Relaxed structures from a DFT study of Si on N's site in ScAl7N8 (Cm)

They can include metastable forms and reference structures, such as a clean host or a free molecule. Learned potentials proposed many of the starting structures, and made any amorphous part.

A periodic cell (Al28N31Sc4Si, charge -1), relaxed in r2SCAN:
64
Lattice="-5.0116 6.3218 5.4805 5.0116 6.3218 -5.4805 -5.0257 6.3218 -5.484" pbc="T T T"
Al 0.052 11.021 -8.149
N -0.616 9.443 -7.379
Al -2.441 12.642 -7.352
Al -2.503 9.433 -7.281
N -0.535 12.642 -7.322
N -3.067 6.32 -5.483
Sc 0.065 9.371 -5.46
Al -4.977 9.523 -5.471
N -3.069 9.476 -5.489
N 2.132 9.582 -5.47
Sc -4.958 12.642 -5.49
N -2.894 12.642 -5.511
Al -4.976 15.761 -5.471
N -3.068 15.808 -5.489
Al -0.383 6.32 -5.437
Al -2.435 11.031 -4.622
N -0.556 11.105 -4.561
Al -2.435 14.253 -4.622
Al -2.635 7.899 -4.507
N -5.591 11.007 -4.501
N -5.591 14.277 -4.501
N -0.779 7.841 -4.427
N -5.48 8.086 -4.429
Al 2.687 8.148 -4.395
N -5.48 17.198 -4.429
N -3.066 11.01 -2.845
Al 0.063 11.044 -2.793
N -3.066 14.274 -2.845
N -3.089 4.728 -2.66
N 1.939 4.683 -2.651
Al 0.012 4.753 -2.74
Al -4.959 7.941 -2.669
N -3.088 7.913 -2.659
Al 0.011 7.887 -2.74
N 1.939 7.958 -2.652
Al -4.986 11.075 -2.736
Al -4.987 14.209 -2.736
Al -2.386 12.642 -2.143
N -0.512 12.642 -2.086
N -0.604 6.32 -1.924
N -5.626 9.519 -1.899
N -5.684 12.642 -1.873
Al -2.424 3.143 -1.824
N -0.521 3.144 -1.829
Al -2.494 6.32 -1.82
Al -7.513 9.53 -1.8
Al -2.423 9.498 -1.824
N -0.52 9.496 -1.829
Al -7.582 12.642 -1.839
Al -4.987 6.32 0.006
N -3.042 6.32 0.017
N -2.879 9.38 0.011
Sc -4.947 9.591 0.021
Si -3.07 12.642 -0.001
Sc -0.293 12.642 -0.01
Al -2.439 4.788 0.939
N -5.567 7.858 0.92
Al -2.439 7.852 0.939
Al -7.646 11.063 0.973
Al -2.325 10.814 1.086
N -5.79 11.121 1.053
N -3.067 4.738 2.73
Al -4.949 7.918 2.688
N -3.067 7.902 2.731

A periodic cell (Al28N31Sc4Si, charge +1, atomic moments summing to 1 μB), relaxed in r2SCAN:
64
Lattice="-5.0116 6.3218 5.4805 5.0116 6.3218 -5.4805 -5.0257 6.3218 -5.484" pbc="T T T"
Al 0.066 11.034 -8.143
N -0.627 9.457 -7.398
Al -2.511 9.434 -7.281
Al -2.433 12.643 -7.312
N -0.526 12.642 -7.311
Si 1.811 6.32 -5.474
Sc 0.038 9.419 -5.47
Al -4.97 9.518 -5.481
N -3.057 9.476 -5.481
N 2.119 9.497 -5.467
Sc -4.995 12.642 -5.482
N -2.925 12.642 -5.494
Al -4.971 15.768 -5.481
N -3.058 15.808 -5.482
Al -2.45 11.044 -4.617
Al -2.449 14.241 -4.618
Al -2.581 7.948 -4.479
N -5.459 8.037 -4.451
N -5.613 10.976 -4.513
N -0.573 11.126 -4.536
N -5.612 14.308 -4.514
N -5.461 17.248 -4.451
N -0.705 7.839 -4.446
Al 2.74 8.152 -4.331
N -3.08 11.007 -2.826
Al 0.033 11.045 -2.776
Al -5.004 11.055 -2.757
Al -5.004 14.23 -2.758
N -3.08 14.277 -2.827
N -3.071 4.722 -2.662
N 1.95 4.705 -2.651
Al 0.028 4.757 -2.73
Al -4.945 7.928 -2.663
N -3.07 7.917 -2.662
Al 0.029 7.883 -2.73
N 1.951 7.935 -2.652
Al -2.436 12.642 -2.198
N -0.581 12.642 -1.996
N -0.597 6.32 -1.93
N -5.637 9.505 -1.916
Al -7.569 12.642 -1.934
N -5.689 12.643 -1.932
Al -2.416 3.141 -1.823
N -0.518 3.149 -1.828
Al -2.479 6.319 -1.821
Al -7.521 9.527 -1.801
Al -2.416 9.499 -1.823
N -0.518 9.491 -1.829
Al -4.984 6.319 0.015
N -3.037 6.32 0.012
Sc -4.973 9.544 0.011
N -2.891 9.466 0.014
N -7.897 12.642 -0.015
Al -5.7 12.642 -0.027
Sc -0.052 12.643 -0.001
Al -2.456 4.763 0.929
N -5.584 7.835 0.944
Al -2.456 7.877 0.929
Al -7.594 11.014 1.001
N -5.718 11.122 1.034
Al -2.272 10.81 1.151
N -3.096 4.731 2.723
Al -4.979 7.918 2.706
N -3.096 7.908 2.722

A periodic cell (Al28N31Sc4Si, charge +3), relaxed in r2SCAN:
64
Lattice="-5.0116 6.3218 5.4805 5.0116 6.3218 -5.4805 -5.0257 6.3218 -5.484" pbc="T T T"
Al 0.047 11.022 -8.162
N -0.624 9.446 -7.414
Al -2.503 9.46 -7.347
Al -2.417 12.636 -7.268
N -0.507 12.611 -7.287
Al -4.919 9.564 -5.559
N -2.838 6.352 -5.47
Sc -0.06 9.414 -5.48
N -2.975 9.51 -5.503
Sc -5.034 12.621 -5.468
N -2.959 12.62 -5.474
Al -5.011 15.761 -5.479
Si 1.649 7.175 -5.367
N 2.135 9.191 -5.448
N -3.098 15.821 -5.43
N 0.051 7.537 -4.604
Al -2.438 11.08 -4.565
Al -2.467 14.218 -4.618
Al -3.102 7.965 -4.486
N -5.678 10.895 -4.528
N -0.558 11.117 -4.513
N -5.644 14.302 -4.522
N -5.537 17.281 -4.479
N -5.132 8.036 -4.424
Al 3.104 8.306 -4.016
N -3.095 14.277 -2.853
Al 0.034 4.762 -2.763
Al -5.021 11.018 -2.771
N -3.108 11.016 -2.78
Al 0.002 11.051 -2.751
Al -5.006 14.221 -2.775
N 1.946 4.755 -2.705
Al 0.168 7.84 -2.713
N -3.079 4.704 -2.631
N -2.983 7.905 -2.636
Al -4.843 7.874 -2.524
N 2.046 7.956 -2.525
Al -2.573 12.664 -2.064
N -5.675 9.453 -1.967
N -0.682 12.634 -1.96
Al -7.562 12.661 -1.983
Al -2.41 3.097 -1.858
N -0.569 6.315 -1.943
N -0.494 9.452 -1.868
N -5.677 12.606 -1.931
N -0.513 3.153 -1.847
Al -2.434 6.293 -1.813
Al -2.383 9.509 -1.827
Al -7.56 9.56 -1.716
Al -5.855 12.569 -0.053
Al -4.976 6.301 0.033
N -3.031 6.293 0.012
Sc -5 9.518 -0.008
N -2.917 9.547 -0.007
Sc -0.047 12.599 -0.041
Al -2.508 4.733 0.944
N -5.592 7.817 0.932
Al -2.481 7.915 0.916
N -5.722 11.089 1.008
Al -7.589 10.975 1.052
Al -2.354 10.954 1.077
N -3.119 4.735 2.74
Al -5.019 7.892 2.7
N -3.124 7.914 2.713

A periodic cell (Al28N31Sc4Si, charge +3, atomic moments summing to 1 μB), relaxed in r2SCAN:
64
Lattice="-5.0116 6.3218 5.4805 5.0116 6.3218 -5.4805 -5.0257 6.3218 -5.484" pbc="T T T"
Al 0.034 11.03 -8.153
N -0.618 9.458 -7.378
Al -2.495 9.455 -7.302
Al -2.402 12.633 -7.278
N -0.512 12.621 -7.289
N -2.867 6.358 -5.463
Sc 0.062 9.411 -5.468
N -3.019 9.514 -5.487
N 2.162 9.538 -5.453
Al -4.951 9.609 -5.548
N -2.941 12.637 -5.478
Sc -5.009 12.657 -5.486
Al -5.015 15.755 -5.488
N -3.104 15.796 -5.459
Si 1.573 6.641 -5.225
N 0.114 7.476 -4.639
Al -2.431 11.074 -4.575
Al -2.466 14.221 -4.585
N -5.245 8.043 -4.464
Al -3.161 7.979 -4.492
N -5.611 10.98 -4.498
N -0.557 11.105 -4.524
N -5.621 14.308 -4.494
N -5.559 17.272 -4.479
Al 2.95 8.354 -4.263
Al 0.018 4.758 -2.753
N -3.072 11.029 -2.766
Al 0.033 11.034 -2.773
N -3.089 14.269 -2.77
N -3.1 4.721 -2.652
N 1.941 4.731 -2.674
Al 0.184 7.828 -2.737
N -3.048 7.914 -2.664
Al -4.988 11.048 -2.742
Al -5.006 14.233 -2.742
Al -4.939 7.905 -2.562
N 2.089 7.937 -2.647
Al -2.471 12.655 -2.098
N -0.584 6.331 -1.963
N -0.619 12.625 -1.972
Al -7.559 12.665 -1.977
N -0.484 9.428 -1.892
N -5.643 9.499 -1.92
N -5.651 12.626 -1.875
Al -2.417 3.154 -1.815
N -0.519 3.162 -1.842
Al -2.465 6.318 -1.829
Al -7.52 9.547 -1.756
Al -2.388 9.485 -1.84
Al -4.975 6.307 0.032
N -3.03 6.342 0.004
Sc -4.981 9.514 0.014
N -2.897 9.468 -0.019
Al -5.935 12.56 -0.02
Sc -0.048 12.586 -0.045
Al -2.458 4.816 0.936
Al -2.461 7.896 0.924
N -5.599 7.816 0.956
Al -7.622 10.948 1.049
N -5.763 11.073 1.024
Al -2.376 10.834 1.097
N -3.09 4.747 2.742
Al -4.996 7.912 2.711
N -3.104 7.921 2.725

A periodic cell (Al28N31Sc4Si, atomic moments summing to 0.5 μB), relaxed in r2SCAN:
64
Lattice="-5.0116 6.3218 5.4805 5.0116 6.3218 -5.4805 -5.0257 6.3218 -5.484" pbc="T T T"
Al 0.062 11.03 -8.143
N -0.622 9.45 -7.392
Al -2.506 9.432 -7.277
Al -2.442 12.642 -7.32
N -0.536 12.642 -7.316
Al -0.467 6.32 -5.454
Sc 0.037 9.392 -5.465
Al -4.974 9.517 -5.477
N -3.067 9.475 -5.485
N 2.12 9.503 -5.465
Sc -4.98 12.642 -5.486
N -2.913 12.642 -5.496
Al -4.974 15.767 -5.477
N -3.067 15.809 -5.485
Al -2.444 11.034 -4.619
N -0.565 11.114 -4.556
Al -2.444 14.249 -4.619
Al -2.618 7.912 -4.498
N -5.605 10.987 -4.51
N -5.605 14.296 -4.511
N -0.76 7.848 -4.43
N -5.473 8.058 -4.438
N -5.473 17.226 -4.438
Al 2.721 8.141 -4.33
N -3.07 11.012 -2.836
Al 0.062 11.042 -2.795
N -3.07 14.272 -2.837
N -3.082 4.724 -2.656
Al 0.012 4.753 -2.734
Al -4.95 7.932 -2.663
N -3.082 7.917 -2.656
Al 0.012 7.887 -2.734
Al -4.995 11.069 -2.748
Al -4.995 14.215 -2.748
N 1.939 4.697 -2.643
N 1.939 7.944 -2.642
Al -2.373 12.642 -2.171
N -0.506 12.642 -2.074
N -0.603 6.32 -1.927
N -5.633 9.512 -1.912
Al -7.576 12.642 -1.875
N -5.686 12.642 -1.894
Al -2.421 3.135 -1.829
N -0.52 3.141 -1.829
Al -2.488 6.32 -1.822
Al -7.517 9.53 -1.796
Al -2.42 9.505 -1.829
N -0.52 9.5 -1.829
Al -4.986 6.32 0.008
N -3.039 6.32 0.014
N -2.892 9.46 0.015
Sc -4.975 9.57 0.016
N -8.019 12.642 -0.01
Si -3.124 12.642 -0.036
Sc -0.191 12.642 -0.024
Al -2.449 4.765 0.931
N -5.576 7.847 0.925
Al -2.448 7.875 0.931
Al -7.629 11.05 0.982
N -5.771 11.114 1.05
Al -2.291 10.821 1.15
N -3.071 4.728 2.722
Al -4.949 7.92 2.685
N -3.071 7.912 2.722

A periodic cell (Al28N31Sc4Si, charge +2, atomic moments summing to 0.5 μB), relaxed in r2SCAN:
64
Lattice="-5.0116 6.3218 5.4805 5.0116 6.3218 -5.4805 -5.0257 6.3218 -5.484" pbc="T T T"
Al 0.037 11.03 -8.149
N -0.618 9.457 -7.376
Al -2.5 9.454 -7.302
Al -2.401 12.642 -7.283
N -0.51 12.628 -7.29
N -2.882 6.364 -5.462
Sc 0.087 9.391 -5.464
N -3.029 9.511 -5.497
Al -4.972 9.616 -5.531
N -2.928 12.636 -5.478
Sc -4.996 12.666 -5.491
Al -5.01 15.755 -5.496
N -3.104 15.805 -5.453
N 2.174 9.539 -5.446
Si 1.657 6.581 -5.301
N 0.186 7.462 -4.643
Al -2.428 11.062 -4.587
Al -2.463 14.23 -4.587
Al -3.189 7.973 -4.495
N -5.607 11.008 -4.498
N -0.552 11.096 -4.532
N -5.618 14.309 -4.498
N -5.539 17.259 -4.474
N -5.237 8.083 -4.434
Al 2.893 8.237 -4.287
Al 0.014 4.762 -2.753
N -3.074 11.004 -2.802
Al 0.03 11.037 -2.773
N -3.091 14.268 -2.781
N 1.94 4.731 -2.678
Al 0.213 7.827 -2.744
N -3.051 7.91 -2.661
Al -4.989 11.06 -2.741
Al -5.01 14.23 -2.745
N -3.101 4.724 -2.647
Al -4.947 7.93 -2.554
N 2.1 7.962 -2.591
Al -2.517 12.629 -2.08
N -0.582 6.338 -1.965
N -0.636 12.621 -1.978
Al -7.582 12.669 -1.958
N -0.487 9.428 -1.9
N -5.626 9.526 -1.887
N -5.693 12.637 -1.905
Al -2.422 3.15 -1.811
N -0.523 3.161 -1.838
Al -2.464 6.319 -1.825
Al -2.391 9.481 -1.846
Al -7.507 9.56 -1.749
Al -4.972 6.305 0.033
N -3.029 6.336 0.01
Sc -4.96 9.539 0.034
N -2.876 9.457 -0.015
Al -5.878 12.561 -0.034
Sc -0.147 12.622 -0.018
Al -2.453 4.802 0.944
N -5.595 7.822 0.949
Al -2.458 7.889 0.924
Al -7.638 10.976 1.04
N -5.782 11.078 1.035
Al -2.363 10.842 1.091
N -3.097 4.751 2.745
Al -5.009 7.906 2.712
N -3.116 7.925 2.722

A periodic cell (Al28N31Sc4Si, charge +2, atomic moments summing to 1.6 μB), relaxed in r2SCAN:
64
Lattice="-5.0116 6.3218 5.4805 5.0116 6.3218 -5.4805 -5.0257 6.3218 -5.484" pbc="T T T"
Al 0.054 11.046 -8.155
N -0.632 9.469 -7.41
Al -2.511 9.446 -7.284
Al -2.429 12.642 -7.312
N -0.527 12.642 -7.308
Al -0.797 6.32 -5.455
Si 1.717 6.32 -5.468
Sc 0.024 9.441 -5.482
Al -4.974 9.518 -5.483
N -3.061 9.488 -5.48
N 2.107 9.522 -5.481
Sc -5 12.642 -5.482
N -2.931 12.642 -5.496
Al -4.973 15.766 -5.482
N -3.061 15.796 -5.48
Al -2.452 11.055 -4.607
Al -2.453 14.229 -4.607
N -5.495 8.014 -4.473
Al -2.58 7.975 -4.473
N -5.607 10.973 -4.501
N -0.578 11.134 -4.524
N -5.607 14.311 -4.5
N -5.495 17.27 -4.473
N -0.704 7.855 -4.443
Al 2.725 8.216 -4.347
N -3.07 11.024 -2.791
Al 0.052 11.039 -2.774
N -3.07 14.26 -2.791
N -3.081 4.72 -2.673
N 1.948 4.721 -2.685
Al 0.023 4.758 -2.727
Al -4.957 7.916 -2.675
N -3.08 7.92 -2.673
Al 0.024 7.882 -2.727
N 1.948 7.92 -2.685
Al -4.993 11.046 -2.746
Al -4.993 14.238 -2.746
Al -2.36 12.642 -2.218
N -0.539 12.642 -1.983
N -0.603 6.32 -1.931
N -5.643 9.493 -1.93
Al -7.544 12.642 -1.937
N -5.626 12.642 -1.873
Al -2.412 3.152 -1.826
N -0.512 3.151 -1.827
Al -2.486 6.32 -1.829
Al -7.522 9.517 -1.803
Al -2.411 9.489 -1.826
N -0.511 9.489 -1.827
Al -4.983 6.32 0.016
N -3.035 6.32 0.007
N -2.904 9.44 -0.001
Sc -4.987 9.521 -0.001
Sc -10.024 12.642 -0.012
N -7.862 12.642 -0.009
Al -2.452 4.775 0.925
Al -2.452 7.865 0.925
N -5.59 7.828 0.956
Al -7.592 10.987 1.008
N -5.716 11.107 1.037
Al -2.286 10.746 1.134
N -3.074 4.733 2.726
Al -4.959 7.924 2.706
N -3.074 7.906 2.726

A periodic cell (Al28N31Sc4Si, charge +5), relaxed in r2SCAN:
64
Lattice="-5.0116 6.3218 5.4805 5.0116 6.3218 -5.4805 -5.0257 6.3218 -5.484" pbc="T T T"
Al 0.04 11.001 -8.199
N -0.62 9.432 -7.465
Al -2.482 9.455 -7.41
Al -2.421 12.597 -7.337
N -0.521 12.582 -7.302
Al -2.678 15.828 -7.218
Al -4.799 9.534 -5.649
N -2.8 6.32 -5.472
N -2.892 9.521 -5.53
Sc -0.178 9.468 -5.52
N -2.989 12.633 -5.524
Al -5.034 15.746 -5.444
N -3.108 15.764 -5.436
N 2.094 9.24 -5.341
Si 1.649 7.56 -4.681
N -0.111 7.642 -4.555
Al -2.427 11.112 -4.575
Al -2.491 14.181 -4.562
N -5.073 8.035 -4.478
Al -3.022 7.952 -4.513
N -5.75 10.763 -4.507
N -0.553 11.156 -4.502
N -5.636 14.256 -4.518
N -5.584 17.282 -4.503
N 2.05 7.884 -2.902
Al 0.03 4.726 -2.783
N 1.933 4.741 -2.756
N -3.099 11.016 -2.761
Al -5.002 14.192 -2.761
Al -0.013 7.842 -2.683
N -2.951 7.882 -2.658
Al -5 11.027 -2.745
Al 0.005 11.051 -2.748
N -3.095 14.203 -2.731
N -3.079 4.661 -2.641
Al -4.813 7.772 -2.589
N -5.772 9.375 -2.102
Al -7.526 12.642 -1.955
Al -2.475 12.623 -2.021
N -0.513 3.136 -1.855
N -0.573 6.273 -1.925
N -5.613 12.584 -1.886
N -0.635 12.624 -1.949
Al -2.416 3.073 -1.796
Al -2.445 6.258 -1.828
Al -2.387 9.482 -1.824
N -0.477 9.454 -1.839
Sc -5.057 9.472 -0.075
Sc -0.043 6.239 0.032
Al -5.004 6.323 0.013
N -3.057 6.324 -0.02
N -2.965 9.503 -0.035
Al -5.807 12.562 -0.022
Sc 0.011 12.591 -0.041
Al -2.645 4.8 0.91
N -5.62 7.819 0.94
Al -2.486 7.907 0.908
Al -7.56 10.944 1.04
Al -2.407 10.929 1.008
N -5.691 11.054 0.984
Al -1.496 2.72 1.584
N -3.111 4.716 2.738
Al -4.999 7.883 2.691
N -3.106 7.881 2.711

A periodic cell (Al28N31Sc4Si, charge +4, atomic moments summing to 0.4 μB), relaxed in r2SCAN:
64
Lattice="-5.0116 6.3218 5.4805 5.0116 6.3218 -5.4805 -5.0257 6.3218 -5.484" pbc="T T T"
Al 0.025 11.002 -8.209
N -0.612 9.43 -7.46
Al -2.476 9.472 -7.439
Al -2.428 12.617 -7.338
N -0.523 12.59 -7.309
Al -2.679 15.835 -7.194
Al -4.795 9.55 -5.657
N -2.892 9.519 -5.561
N -2.813 6.324 -5.473
Sc -0.117 9.431 -5.517
N -2.98 12.625 -5.52
Al -5.048 15.755 -5.444
N -3.117 15.765 -5.412
N 2.106 9.26 -5.332
Si 1.748 7.521 -4.614
Al -2.412 11.095 -4.593
N -0.031 7.601 -4.549
Al -3.034 7.957 -4.527
N -5.039 8.071 -4.47
N -5.756 10.77 -4.511
N -0.535 11.131 -4.518
Al -2.496 14.171 -4.538
N -5.634 14.256 -4.518
N -5.599 17.285 -4.508
Al 0.035 4.734 -2.79
N 1.938 4.764 -2.797
N 2.009 7.936 -2.782
Al -4.993 11.025 -2.756
N -3.105 10.972 -2.823
Al -4.996 14.188 -2.759
N -2.943 7.87 -2.668
Al 0.006 7.85 -2.67
Al 0.001 11.052 -2.748
N -3.092 14.172 -2.709
N -3.088 4.659 -2.638
Al -4.805 7.782 -2.588
N -5.765 9.384 -2.097
N -0.634 12.625 -1.965
N -0.515 3.139 -1.863
N -0.573 6.273 -1.919
Al -2.52 12.549 -1.933
N -5.632 12.581 -1.903
Al -7.543 12.65 -1.947
Al -2.419 3.06 -1.796
Al -2.443 6.253 -1.829
Al -2.4 9.48 -1.83
N -0.497 9.461 -1.838
Sc -5.057 9.47 -0.073
Sc -0.034 6.239 0.036
Al -5.005 6.315 0.009
N -3.059 6.325 -0.021
N -2.976 9.477 -0.039
Al -5.774 12.556 -0.032
Sc -0.061 12.615 -0.034
Al -2.647 4.804 0.913
N -5.624 7.811 0.935
Al -2.487 7.912 0.905
Al -2.452 11.023 0.899
Al -7.575 10.958 1.04
N -5.707 11.05 0.984
Al -1.496 2.715 1.587
N -3.112 4.721 2.744
Al -5.007 7.876 2.689
N -3.109 7.889 2.702

A periodic cell (Al28N31Sc4Si, charge +7), relaxed in r2SCAN:
64
Lattice="-5.0116 6.3218 5.4805 5.0116 6.3218 -5.4805 -5.0257 6.3218 -5.484" pbc="T T T"
Al 0.054 11.053 -8.123
N -0.697 9.566 -7.303
Al -2.418 12.644 -7.274
N -0.523 12.643 -7.255
Al -2.556 9.618 -7.158
Al -2.552 15.668 -7.157
N 2.048 9.465 -5.46
Sc -5.01 12.642 -5.492
N -2.782 6.319 -5.434
Al -0.785 6.322 -5.388
Al -5.011 9.495 -5.414
N -3.099 9.478 -5.386
Sc -0.021 9.51 -5.411
N -2.916 12.643 -5.411
Al -5.01 15.79 -5.414
N -3.098 15.805 -5.385
Sc -4.968 6.323 -5.337
Al -2.557 11.02 -4.572
Al -2.555 14.264 -4.567
N -0.628 7.86 -4.453
N -5.63 10.984 -4.496
N -5.632 14.302 -4.496
N -5.599 7.994 -4.431
Al -2.511 7.983 -4.416
N -5.598 17.291 -4.432
Al 2.661 8.252 -4.261
N -0.631 11.234 -4.3
Al -1.354 12.642 -3.09
Al -0.002 4.8 -2.7
N 1.902 4.783 -2.655
Al -0.004 7.84 -2.699
N 1.899 7.861 -2.654
Al 0.285 10.865 -2.677
Al -5.809 10.956 -2.707
Al -5.806 14.329 -2.705
N -3.08 4.663 -2.646
Al -4.957 7.911 -2.642
N -3.08 7.979 -2.648
N -2.815 11.279 -2.633
N -2.816 14.007 -2.631
Si -3.686 12.642 -2.224
N -0.663 6.319 -1.907
Al -2.388 3.105 -1.77
N -0.472 3.183 -1.77
Al -2.523 6.322 -1.835
N -5.705 9.398 -1.821
Al -2.385 9.536 -1.772
N -0.469 9.461 -1.771
Al -8.049 12.645 -1.823
N -5.319 12.641 -1.798
Al -4.989 6.324 0.025
N -3.094 6.319 0.007
N -2.961 9.5 0.019
Sc -5.029 9.453 0.071
Al -2.466 4.769 0.803
Al -2.468 7.872 0.8
N -5.64 11.105 1.027
Al -7.522 10.979 1.067
N -5.641 7.731 1.183
Al -2.351 10.714 1.218
N -2.81 4.673 2.761
N -2.807 7.97 2.758
Al -4.724 8.104 2.805
N -4.952 6.323 3.558

A periodic cell (Al28N31Sc4Si, charge +6, atomic moments summing to 0.5 μB), relaxed in r2SCAN:
64
Lattice="-5.0116 6.3218 5.4805 5.0116 6.3218 -5.4805 -5.0257 6.3218 -5.484" pbc="T T T"
Al 0.046 11.011 -8.201
N -0.634 9.442 -7.489
Al -2.495 9.437 -7.414
Al -2.423 12.595 -7.336
N -0.525 12.583 -7.304
Al -2.665 15.843 -7.214
Al -4.784 9.534 -5.659
N -2.784 6.318 -5.475
N -2.866 9.515 -5.531
Sc -0.28 9.49 -5.542
N -2.993 12.639 -5.53
Al -5.026 15.744 -5.449
N -3.107 15.776 -5.44
N 2.083 9.263 -5.329
Si 1.571 7.763 -4.56
Al -2.438 11.119 -4.589
Al -2.496 14.195 -4.581
N -0.141 7.663 -4.533
Al -3.012 7.944 -4.511
N -5.058 8.027 -4.485
N -5.743 10.762 -4.51
N -0.565 11.168 -4.5
N -5.643 14.26 -4.526
N -5.584 17.292 -4.512
Al -6.468 9.069 -3.891
N 2.035 7.901 -2.872
Al 0.024 4.725 -2.78
N 1.928 4.737 -2.751
N -3.106 11.005 -2.78
Al 0.009 11.048 -2.751
Al -5.008 14.198 -2.77
N -2.937 7.88 -2.659
Al -4.999 11.036 -2.741
N -3.103 14.213 -2.742
N -3.08 4.659 -2.643
Al -4.803 7.766 -2.585
Al -0.096 7.841 -2.64
Al -2.442 12.618 -2.172
N -5.76 9.377 -2.101
Al -7.517 12.645 -1.959
N -0.517 3.135 -1.853
N -0.586 6.256 -1.911
N -5.603 12.593 -1.882
N -0.639 12.626 -1.944
Al -2.42 3.075 -1.802
Al -2.455 6.247 -1.821
Al -2.394 9.487 -1.824
N -0.489 9.468 -1.831
Sc -5.063 9.473 -0.071
Sc -9.984 12.584 -0.055
Sc -0.044 6.238 0.038
Al -5.011 6.331 0.013
N -3.069 6.315 -0.022
N -2.974 9.476 -0.04
Al -5.806 12.565 -0.021
Al -2.643 4.809 0.914
N -5.63 7.823 0.941
Al -2.493 7.881 0.9
Al -7.548 10.945 1.044
N -5.68 11.062 0.985
Al -2.368 10.786 1.071
N -3.108 4.718 2.737
Al -5.001 7.89 2.688
N -3.112 7.875 2.704

A periodic cell (Al28N31Sc4Si, charge -3), relaxed in r2SCAN:
64
Lattice="-5.0116 6.3218 5.4805 5.0116 6.3218 -5.4805 -5.0257 6.3218 -5.484" pbc="T T T"
Al 0.054 11.005 -8.119
N -0.639 9.436 -7.377
Al -2.445 12.633 -7.371
Al -2.511 9.433 -7.302
N -0.541 12.634 -7.312
Al -0.41 6.312 -5.45
Sc 0.082 9.244 -5.469
Al -4.983 9.513 -5.456
N -3.079 9.474 -5.509
N 2.169 9.573 -5.467
Sc -4.938 12.633 -5.457
N -2.874 12.632 -5.524
Al -4.982 15.753 -5.454
N -3.078 15.792 -5.51
Al -2.405 11.008 -4.648
N -0.533 11.072 -4.594
Al -2.406 14.257 -4.649
Al -2.706 7.877 -4.505
Al 2.727 8.103 -4.461
N -5.578 11.005 -4.478
N -5.578 14.26 -4.477
N -0.859 7.812 -4.385
N -5.431 8.095 -4.386
N -5.43 17.171 -4.384
N -3.048 10.997 -2.882
N -3.048 14.267 -2.882
Al 0.061 11.021 -2.823
N 1.932 4.687 -2.69
Al -0.004 4.754 -2.741
Al -0.003 7.87 -2.742
N 1.933 7.934 -2.69
Al -4.968 11.071 -2.685
Al -4.968 14.195 -2.683
N -3.093 4.715 -2.621
Al -4.957 7.941 -2.64
N -3.093 7.908 -2.621
Al -2.362 12.633 -2.171
N -0.502 12.633 -2.163
N -0.598 6.312 -1.892
N -5.648 9.51 -1.895
N -5.742 12.633 -1.904
Al -2.415 3.106 -1.81
N -0.51 3.138 -1.831
Al -2.487 6.311 -1.805
Al -7.52 9.511 -1.823
Al -2.414 9.516 -1.807
N -0.509 9.484 -1.83
Al -7.622 12.633 -1.839
Si -3.139 12.63 -0.077
Sc -0.467 12.632 -0.062
Al -4.979 6.311 0.014
N -3.031 6.31 0.03
N -2.841 9.369 0.016
Sc -4.927 9.701 0.012
N -8.098 12.634 -0.02
Al -2.426 4.769 0.945
Al -2.427 7.85 0.946
N -5.545 7.871 0.886
Al -2.283 10.841 1.022
Al -7.719 11.067 0.975
N -5.872 11.133 1.097
N -3.079 4.717 2.718
Al -4.951 7.922 2.657
N -3.079 7.905 2.719

A periodic cell (Al28N31Sc4Si, charge -3, atomic moments summing to 0.9 μB), relaxed in r2SCAN:
64
Lattice="-5.0116 6.3218 5.4805 5.0116 6.3218 -5.4805 -5.0257 6.3218 -5.484" pbc="T T T"
Al 0.048 11.019 -8.137
N -0.663 9.479 -7.388
Al -2.435 12.642 -7.371
Al -2.522 9.446 -7.288
N -0.531 12.642 -7.321
Al -0.398 6.32 -5.473
Sc 0.117 9.247 -5.497
Al -4.985 9.539 -5.453
N -3.084 9.484 -5.499
N 2.197 9.58 -5.453
N -2.871 12.642 -5.528
Al -4.985 15.745 -5.453
N -3.084 15.8 -5.499
Sc -4.936 12.642 -5.449
Al -2.391 11.021 -4.649
N -0.519 11.073 -4.605
Al -2.391 14.263 -4.649
Al -2.683 7.887 -4.511
N -5.567 11.021 -4.454
N -5.567 14.263 -4.454
N -0.838 7.822 -4.402
N -5.435 8.105 -4.411
Al 2.732 8.129 -4.392
N -5.435 17.179 -4.411
N -3.03 11.006 -2.88
N -3.03 14.278 -2.88
Al 0.052 11.032 -2.827
N 1.919 4.697 -2.664
Al -0.009 4.769 -2.747
Al -4.963 7.943 -2.657
Al -0.009 7.871 -2.747
N 1.919 7.943 -2.664
N -3.096 4.725 -2.632
N -3.096 7.915 -2.632
Al -4.962 11.068 -2.643
Al -4.962 14.216 -2.642
Al -2.364 12.642 -2.186
N -0.5 12.642 -2.149
N -0.606 6.32 -1.886
N -5.674 9.483 -1.907
N -5.766 12.642 -1.908
Al -2.421 3.126 -1.811
N -0.516 3.151 -1.829
Al -2.493 6.32 -1.803
Al -7.533 9.516 -1.808
Al -2.421 9.514 -1.811
N -0.516 9.489 -1.829
Al -7.634 12.642 -1.832
Al -4.975 6.32 0.009
N -3.025 6.32 0.036
N -2.815 9.382 0.028
Sc -4.895 9.715 -0.016
N -8.114 12.642 -0.006
Si -3.109 12.642 -0.026
Sc -0.426 12.642 -0.034
N -5.531 7.889 0.875
Al -2.417 4.783 0.963
Al -2.417 7.857 0.963
Al -7.695 11.075 0.97
Al -2.28 10.833 1.088
N -5.849 11.14 1.078
N -3.09 4.725 2.73
Al -4.96 7.93 2.654
N -3.09 7.915 2.73
